Relaxed point defects in AlLuB2O6 (R-3)

Each is one defect in a periodic cell, named by the atoms that it adds and removes. Nearby atoms may have rearranged, and its site needn't be the most stable one. Unless it was free, the lattice is the bulk crystal's, which may come from another functional.

F in place of one O atom (Al11B22FLu11O65, charge +1), relaxed in r2SCAN:
110
Lattice="-2.3361 -1.3488 10.0271 -9.3445 2.6975 -5.0136 2.3361 -9.4414 -5.0136" pbc="T T T"
Lu -7.002 -3.972 -7.558
F -5.702 -6.648 -6.209
O -7.802 -5.608 -6.162
O -2.927 -7.987 -6.139
B -7.156 -6.766 -6.135
B -2.367 -6.73 -6.085
O -3.195 -5.623 -6.113
O -5.224 -3.997 -6.119
O -7.985 -2.557 -6.138
Al -7.004 -1.381 -5.039
Al -9.348 2.692 -4.992
Al -4.58 -5.278 -4.889
O 0.802 -9.221 -3.869
O -1.374 -8.241 -3.889
B -4.682 -8.069 -3.949
B -0.002 -8.104 -3.92
O -4.119 -6.808 -3.914
O 0.557 -6.844 -3.883
O -6.182 -5.178 -3.924
O -1.518 -5.156 -3.867
O -8.361 -4.202 -3.894
B -6.995 -4.057 -3.945
B -2.289 -4.021 -3.883
O -6.429 -2.804 -3.9
O -8.505 -1.11 -3.868
O -5.997 -0.202 -3.94
O -8.77 1.256 -3.871
O -3.665 -4.14 -3.806
Lu -6.918 1.21 -2.611
Lu -2.335 -6.755 -2.495
Lu -7.023 -6.747 -2.5
Lu -4.69 -2.649 -2.469
O -9.94 1.428 -1.153
O -0.952 -9.288 -1.136
O -3.143 -8.339 -1.118
O -5.228 -6.655 -1.138
O -0.567 -6.651 -1.119
B -9.348 -5.402 -1.079
B -4.669 -5.395 -1.088
B -0.012 -5.391 -1.082
O -3.302 -5.253 -1.117
O -7.979 -5.247 -1.128
O -5.483 -4.282 -1.138
O -0.811 -4.274 -1.123
O -7.568 -2.596 -1.137
O -2.899 -2.602 -1.116
B -7.037 -1.332 -1.086
B -2.341 -1.342 -1.082
O -5.67 -1.154 -1.144
O -0.972 -1.197 -1.113
O -7.847 -0.216 -1.136
O -3.164 -0.234 -1.138
Al -4.67 -8.089 -0.007
Al -0.021 -8.078 0.01
Al -7.006 -4.051 -0.012
Al -2.335 -4.043 -0.001
Al -9.352 -0.014 0.005
Al -4.686 0.02 -0.003
O 0.567 -9.519 1.102
O -6.201 -7.87 1.142
O -1.524 -7.848 1.135
O -3.71 -6.9 1.126
B -7.011 -6.752 1.106
B -2.343 -6.741 1.085
O -6.454 -5.492 1.135
O -1.79 -5.48 1.131
O -8.527 -3.795 1.097
O -3.858 -3.793 1.139
O -6.054 -2.851 1.111
O -1.354 -2.852 1.136
B -9.343 -2.684 1.077
B -4.691 -2.7 1.07
B 0.013 -2.703 1.098
O -8.785 -1.425 1.135
O -4.152 -1.431 1.102
O -6.21 0.264 1.133
O -8.389 1.251 1.064
O -8.381 -6.899 1.172
Lu -2.333 -9.429 2.523
Lu -4.659 -5.401 2.504
Lu -0.009 -5.411 2.507
Lu -2.416 -1.388 2.465
Lu -6.991 -1.349 2.501
O -7.822 -2.976 3.844
O -0.552 -9.362 3.899
O -3.338 -7.931 3.89
O -0.822 -6.995 3.887
O -2.89 -5.316 3.893
B -6.999 -4.076 3.922
B -2.329 -4.061 3.938
O -5.633 -3.923 3.895
O -0.961 -3.913 3.899
O -3.139 -2.948 3.891
O -9.883 -1.266 3.895
O -5.206 -1.268 3.876
B -9.336 -0.003 3.929
B -4.658 -0.003 3.93
O -7.968 0.15 3.876
O -10.157 1.104 3.895
Al -2.34 -6.747 5.021
Al -4.646 -2.707 5.014
O -4.061 -4.122 6.148
O -6.159 -2.478 6.126
O -1.515 -2.445 6.141
O -3.698 -1.479 6.139
B -6.96 -1.373 6.064
B -2.333 -1.336 6.091
O -6.454 -0.1 6.142
O -1.363 -5.547 6.155
Lu -2.312 -4.022 7.541

F in place of one O atom (Al11B22FLu11O65, charge -1), loosely relaxed in r2SCAN:
110
Lattice="-2.3361 -1.3488 10.0271 -9.3445 2.6975 -5.0136 2.3361 -9.4414 -5.0136" pbc="T T T"
Lu -7.055 -4.197 -7.462
F -5.356 -6.457 -6.28
O -2.892 -7.972 -6.169
O -7.99 -2.544 -6.173
B -2.3 -6.728 -6.13
O -7.921 -5.719 -6.088
O -3.056 -5.574 -6.111
O -5.261 -3.943 -6.105
B -7.308 -6.815 -5.383
Al -7.019 -1.298 -5.057
Al -4.605 -5.345 -4.989
B 0.026 -8.078 -3.96
B -2.265 -4.071 -3.951
O 0.835 -9.189 -3.914
B -4.619 -8.172 -3.908
O -1.339 -8.214 -3.916
O -4.191 -6.858 -3.92
O 0.588 -6.826 -3.9
O -1.479 -5.195 -3.89
O -8.338 -4.216 -3.884
O -3.626 -4.209 -3.886
B -6.981 -3.954 -3.904
O -6.512 -2.665 -3.904
O -8.554 -1.079 -3.911
O -6.039 -0.098 -3.909
O -8.793 1.278 -3.915
O -6.023 -4.917 -3.728
Lu -7.003 -6.736 -2.836
Lu -2.371 -6.757 -2.525
Lu -4.717 -2.787 -2.534
Lu -9.321 -2.688 -2.518
Lu -7.026 1.317 -2.538
O -3.168 -8.349 -1.155
O -5.224 -6.661 -1.18
O -0.581 -6.636 -1.151
O -7.941 -5.251 -1.164
O -3.3 -5.24 -1.154
O -2.894 -2.585 -1.191
O -5.604 -1.204 -1.166
O -0.953 -1.191 -1.173
O -3.115 -0.203 -1.173
O -1.006 -9.316 -1.1
B -9.296 -5.389 -1.089
B -4.68 -5.411 -1.087
B -0.013 -5.378 -1.116
O -5.459 -4.276 -1.055
O -0.818 -4.261 -1.145
O -7.537 -2.613 -1.141
B -6.969 -1.358 -1.092
B -2.326 -1.33 -1.14
O -7.788 -0.246 -1.108
O -9.852 1.4 -1.056
Al -9.312 -8.071 -0.038
Al -4.684 -8.082 -0.015
Al -0.064 -8.06 0.015
Al -7.003 -4.072 0.005
Al -2.355 -4.006 -0.029
Al -9.335 -0.036 0.02
Al -4.61 0.004 -0.047
O -6.178 -7.865 1.142
O -1.563 -7.77 1.092
O -8.352 -6.905 1.134
B -6.987 -6.753 1.084
O -3.733 -6.839 1.092
B -2.372 -6.668 1.06
O -6.435 -5.494 1.143
O -1.791 -5.424 1.122
O -8.549 -3.892 1.136
O -3.863 -3.788 1.102
B -9.355 -2.784 1.077
O -6.036 -2.802 1.139
O -1.388 -2.801 1.097
B -4.66 -2.659 1.082
B -0.022 -2.67 1.052
O -8.813 -1.522 1.09
O -4.054 -1.424 1.103
O -6.059 0.235 1.105
O 0.231 -9.505 1.322
O -8.26 0.917 1.311
Lu -2.221 -9.417 2.462
Lu -4.655 -5.349 2.486
Lu -7.071 -1.266 2.462
Lu -2.244 -1.282 2.534
O -3.261 -7.962 3.842
O -7.832 -2.909 3.839
O -3.153 -2.943 3.837
O -5.271 -1.285 3.849
O -10.144 1.146 3.845
O -0.555 -9.323 3.948
O -0.779 -6.971 3.853
O -2.874 -5.315 3.86
B -7.04 -4.028 3.904
B -2.334 -4.047 3.896
O -5.667 -3.915 3.87
O -0.962 -3.902 3.869
O -9.905 -1.229 3.853
B -9.346 0.044 3.918
B -4.709 -0.034 3.912
O -7.975 0.134 3.949
Al -2.308 -6.763 4.981
Al -4.712 -2.733 4.971
O -1.382 -5.575 6.12
O -4.059 -4.165 6.077
O -6.244 -2.509 6.114
O -3.798 -1.609 6.119
B -2.449 -1.38 6.147
B -6.993 -1.35 6.095
O -6.402 -0.102 6.141
O -1.537 -2.415 6.158
Lu -2.319 -4.058 7.494

F in place of one O atom (Al11B22FLu11O65, atomic moments summing to 0.6 μB), loosely relaxed in r2SCAN:
110
Lattice="-2.3361 -1.3488 10.0271 -9.3445 2.6975 -5.0136 2.3361 -9.4414 -5.0136" pbc="T T T"
Lu -7.044 -4.102 -7.508
O -2.915 -7.994 -6.157
F -5.532 -6.546 -6.152
O -7.986 -2.545 -6.153
B -2.342 -6.742 -6.111
O -7.875 -5.65 -6.116
O -3.141 -5.616 -6.125
O -5.241 -3.97 -6.127
B -7.223 -6.782 -5.646
Al -4.606 -5.331 -4.955
Al -7.014 -1.334 -5.037
O 0.817 -9.201 -3.899
O -1.362 -8.234 -3.905
B -4.642 -8.129 -3.92
B 0.005 -8.092 -3.947
O -4.143 -6.84 -3.903
O 0.562 -6.835 -3.899
O -1.508 -5.173 -3.888
O -8.358 -4.202 -3.875
O -3.661 -4.18 -3.862
B -6.994 -4.005 -3.922
B -2.292 -4.046 -3.925
O -6.472 -2.736 -3.896
O -8.537 -1.099 -3.892
O -6.038 -0.131 -3.901
O -8.792 1.261 -3.906
O -6.114 -5.06 -3.836
Lu -7.011 -6.744 -2.646
Lu -7.014 1.296 -2.556
Lu -2.345 -6.755 -2.51
Lu -4.692 -2.71 -2.503
O -5.241 -6.659 -1.162
O -7.961 -5.265 -1.15
O -2.895 -2.599 -1.152
O -3.142 -0.226 -1.152
O -0.982 -9.297 -1.121
O -3.158 -8.337 -1.138
O -0.571 -6.64 -1.134
B -9.325 -5.402 -1.091
B -4.682 -5.404 -1.095
B -0.01 -5.381 -1.097
O -3.308 -5.253 -1.141
O -5.478 -4.28 -1.11
O -0.817 -4.269 -1.137
O -7.563 -2.616 -1.132
B -7.003 -1.359 -1.085
B -2.333 -1.341 -1.109
O -5.637 -1.199 -1.137
O -0.964 -1.197 -1.149
O -7.815 -0.244 -1.122
O -9.877 1.4 -1.105
Al -9.334 -8.088 -0.015
Al -4.678 -8.09 -0.013
Al -0.045 -8.061 0.012
Al -7.008 -4.067 -0.004
Al -2.348 -4.032 -0.016
Al -9.347 -0.036 0.011
Al -4.65 0 -0.018
O -6.192 -7.87 1.136
O -1.548 -7.817 1.116
O -3.724 -6.869 1.104
B -7.001 -6.755 1.086
B -2.359 -6.71 1.071
O -6.444 -5.497 1.125
O -1.792 -5.458 1.122
O -8.542 -3.852 1.125
O -3.866 -3.808 1.113
O -6.041 -2.836 1.127
O -1.379 -2.832 1.116
B -9.352 -2.742 1.081
B -4.67 -2.69 1.081
B -0.013 -2.692 1.067
O -8.801 -1.481 1.119
O -4.093 -1.439 1.111
O -6.134 0.233 1.127
O 0.406 -9.51 1.203
O -8.367 -6.912 1.152
O -8.325 1.077 1.191
Lu -2.294 -9.424 2.495
Lu -4.669 -5.384 2.493
Lu -0.003 -5.395 2.499
Lu -7.027 -1.332 2.49
Lu -2.308 -1.323 2.507
O -0.558 -9.349 3.912
O -3.309 -7.95 3.864
O -0.802 -6.989 3.867
O -2.891 -5.315 3.872
B -7.024 -4.052 3.916
B -2.34 -4.052 3.915
O -5.654 -3.916 3.882
O -0.969 -3.911 3.885
O -7.83 -2.939 3.86
O -3.151 -2.942 3.862
O -5.242 -1.27 3.868
O -9.9 -1.246 3.877
B -9.341 0.018 3.921
B -4.687 -0.012 3.919
O -7.971 0.14 3.905
O -10.144 1.13 3.865
Al -2.329 -6.755 4.997
Al -4.687 -2.715 4.992
O -1.377 -5.564 6.132
O -4.077 -4.142 6.115
O -6.215 -2.482 6.122
O -3.753 -1.542 6.131
B -2.394 -1.36 6.116
B -6.995 -1.349 6.091
O -6.429 -0.096 6.139
O -1.529 -2.433 6.152
Lu -2.318 -4.048 7.511
